Relaxed surfaces of Ag3Zn (Cmce)

Miller indices refer to the conventional cell with roughly a = 16.4 Å, b = 5.6 Å, c = 5.6 Å. A slab's termination, or an adsorbate's site, needn't be the most stable one. Unless it was free, the lattice is the bulk crystal's, which may come from another functional.

A (201) slab (24 Ag and 8 Zn atoms), relaxed in RPBE:
32
Lattice="5.8478 0 0 2.9239 10.175 0 0 0 21.6126" pbc="T T F"
Ag 5.846 1.645 7.194
Zn 2.924 1.671 7.232
Ag 1.473 4.211 7.195
Ag 4.373 4.21 7.189
Ag 2.922 6.74 7.183
Zn 5.844 6.75 7.247
Ag 4.396 9.304 7.209
Ag 7.297 9.306 7.21
Ag 1.449 2.518 9.612
Ag 4.391 2.519 9.609
Ag 5.845 5.037 9.608
Zn 2.921 5.085 9.6
Ag 4.385 7.613 9.622
Ag 7.305 7.611 9.622
Zn 2.922 10.128 9.58
Ag 5.846 10.159 9.652
Ag 1.456 0.841 12.004
Ag 4.398 0.842 12.001
Ag 2.926 3.376 11.961
Zn 5.849 3.407 12.032
Ag 4.387 5.923 11.99
Ag 7.314 5.924 11.991
Ag 2.927 8.499 12.004
Zn 5.851 8.45 12.013
Zn 2.924 1.689 14.38
Ag 5.849 1.716 14.418
Ag 1.475 4.23 14.402
Ag 4.375 4.231 14.404
Zn 2.927 6.786 14.366
Ag 5.849 6.796 14.43
Ag 4.399 9.326 14.423
Ag 7.299 9.325 14.418

A (201) slab with H added as an adsorbate (24 Ag, 1 H and 8 Zn atoms), relaxed in RPBE with the first 16 atoms held:
33
Lattice="5.8478 0 0 2.9239 10.175 0 0 0 21.6126" pbc="T T F"
Ag 5.846 1.645 5.944
Ag 1.473 4.211 5.945
Ag 4.373 4.21 5.939
Ag 2.922 6.74 5.933
Zn 2.924 1.671 5.982
Zn 5.844 6.75 5.997
Ag 4.396 9.304 5.959
Ag 7.297 9.306 5.96
Zn 2.921 5.085 8.35
Zn 2.922 10.128 8.33
Ag 1.449 2.518 8.362
Ag 4.391 2.519 8.359
Ag 5.845 5.037 8.358
Ag 4.385 7.613 8.372
Ag 7.305 7.611 8.372
Ag 5.846 10.159 8.402
Ag 1.436 0.849 10.748
Zn 5.84 3.399 10.71
Ag 4.382 5.902 10.738
Ag 7.307 5.894 10.738
Zn 5.838 8.447 10.743
Ag 2.918 8.486 10.74
Ag 4.403 0.844 10.752
Ag 2.923 3.357 10.753
Zn 2.926 1.627 13.057
Zn 2.919 6.755 13.073
Ag 5.851 6.842 13.111
Ag 4.387 9.319 13.141
Ag 5.85 1.696 13.194
Ag 1.487 4.244 13.198
Ag 4.367 4.244 13.184
Ag 7.31 9.321 13.154
H 5.849 3.393 14.098

A (201) slab with H added as an adsorbate (24 Ag, 1 H and 8 Zn atoms), relaxed in RPBE with the first 16 atoms held:
33
Lattice="5.8478 0 0 2.9239 10.175 0 0 0 21.6126" pbc="T T F"
Ag 5.846 1.645 5.944
Ag 1.473 4.211 5.945
Ag 4.373 4.21 5.939
Ag 2.922 6.74 5.933
Zn 2.924 1.671 5.982
Zn 5.844 6.75 5.997
Ag 4.396 9.304 5.959
Ag 7.297 9.306 5.96
Zn 2.921 5.085 8.35
Zn 2.922 10.128 8.33
Ag 1.449 2.518 8.362
Ag 4.391 2.519 8.359
Ag 5.845 5.037 8.358
Ag 4.385 7.613 8.372
Ag 7.305 7.611 8.372
Ag 5.846 10.159 8.402
Ag 2.921 3.381 10.697
Ag 4.365 5.952 10.715
Zn 5.842 8.44 10.742
Ag 2.882 8.519 10.725
Ag 1.449 0.849 10.753
Ag 4.386 0.888 10.812
Zn 5.863 3.397 10.754
Ag 7.299 5.89 10.758
Zn 2.971 1.651 13.149
Ag 4.402 4.269 13.082
Zn 2.898 6.785 13.083
Ag 4.376 9.264 13.112
Ag 5.817 1.699 13.244
Ag 1.497 4.263 13.207
Ag 5.864 6.8 13.158
Ag 7.28 9.333 13.173
H 1.587 2.491 14.035

A (201) slab with H added as an adsorbate (24 Ag, 1 H and 8 Zn atoms), relaxed in RPBE with the first 16 atoms held:
33
Lattice="5.8478 0 0 2.9239 10.175 0 0 0 21.6126" pbc="T T F"
Ag 5.846 1.645 5.944
Ag 1.473 4.211 5.945
Ag 4.373 4.21 5.939
Ag 2.922 6.74 5.933
Zn 2.924 1.671 5.982
Zn 5.844 6.75 5.997
Ag 4.396 9.304 5.959
Ag 7.297 9.306 5.96
Zn 2.921 5.085 8.35
Zn 2.922 10.128 8.33
Ag 1.449 2.518 8.362
Ag 4.391 2.519 8.359
Ag 5.845 5.037 8.358
Ag 4.385 7.613 8.372
Ag 7.305 7.611 8.372
Ag 5.846 10.159 8.402
Ag 1.455 0.83 10.727
Ag 4.385 0.826 10.729
Ag 4.38 5.919 10.717
Ag 7.311 5.917 10.718
Ag 2.922 8.5 10.731
Ag 2.924 3.377 10.776
Zn 5.847 3.405 10.755
Zn 5.847 8.387 10.808
Zn 2.919 1.691 13.09
Ag 5.849 1.678 13.107
Zn 2.923 6.837 13.055
Ag 4.41 9.326 13.145
Ag 1.492 4.225 13.205
Ag 4.355 4.223 13.205
Ag 5.845 6.8 13.229
Ag 7.292 9.319 13.152
H 5.844 5.06 14.088

A (201) slab with OH added as an adsorbate (24 Ag, 1 H, 1 O and 8 Zn atoms), relaxed in RPBE with the first 16 atoms held:
34
Lattice="5.8478 0 0 2.9239 10.175 0 0 0 21.6126" pbc="T T F"
Ag 5.846 1.645 5.944
Ag 1.473 4.211 5.945
Ag 4.373 4.21 5.939
Ag 2.922 6.74 5.933
Zn 2.924 1.671 5.982
Zn 5.844 6.75 5.997
Ag 4.396 9.304 5.959
Ag 7.297 9.306 5.96
Zn 2.921 5.085 8.35
Zn 2.922 10.128 8.33
Ag 1.449 2.518 8.362
Ag 4.391 2.519 8.359
Ag 5.845 5.037 8.358
Ag 4.385 7.613 8.372
Ag 7.305 7.611 8.372
Ag 5.846 10.159 8.402
Ag 1.442 0.846 10.709
Ag 4.4 0.841 10.705
Ag 2.924 3.384 10.703
Zn 5.847 8.456 10.704
Zn 5.839 3.422 10.804
Ag 4.364 5.923 10.755
Ag 7.327 5.914 10.762
Ag 2.919 8.486 10.784
Zn 2.923 1.659 13.037
Ag 5.842 6.886 13.039
Ag 5.835 1.683 13.147
Ag 1.417 4.133 13.114
Ag 4.418 4.154 13.112
Zn 2.941 7.099 13.243
Ag 4.416 9.403 13.168
Ag 7.279 9.395 13.164
O 2.887 5.567 14.476
H 2.894 5.68 15.441

A (201) slab with OH added as an adsorbate (24 Ag, 1 H, 1 O and 8 Zn atoms), relaxed in RPBE with the first 16 atoms held:
34
Lattice="5.8478 0 0 2.9239 10.175 0 0 0 21.6126" pbc="T T F"
Ag 5.846 1.645 5.944
Ag 1.473 4.211 5.945
Ag 4.373 4.21 5.939
Ag 2.922 6.74 5.933
Zn 2.924 1.671 5.982
Zn 5.844 6.75 5.997
Ag 4.396 9.304 5.959
Ag 7.297 9.306 5.96
Zn 2.921 5.085 8.35
Zn 2.922 10.128 8.33
Ag 1.449 2.518 8.362
Ag 4.391 2.519 8.359
Ag 5.845 5.037 8.358
Ag 4.385 7.613 8.372
Ag 7.305 7.611 8.372
Ag 5.846 10.159 8.402
Ag 1.458 0.837 10.717
Ag 4.403 0.869 10.704
Ag 2.915 3.397 10.685
Zn 5.855 8.431 10.746
Zn 5.868 3.419 10.761
Ag 4.375 5.943 10.776
Ag 7.321 5.932 10.79
Ag 2.904 8.501 10.764
Zn 2.927 1.671 13.074
Ag 1.462 4.072 13.138
Ag 4.408 4.153 13.057
Ag 7.28 9.387 13.108
Ag 5.83 1.67 13.16
Ag 5.81 6.835 13.166
Zn 3.093 7.006 13.176
Ag 4.422 9.396 13.164
O 1.984 6.066 14.498
H 2.114 6.216 15.449
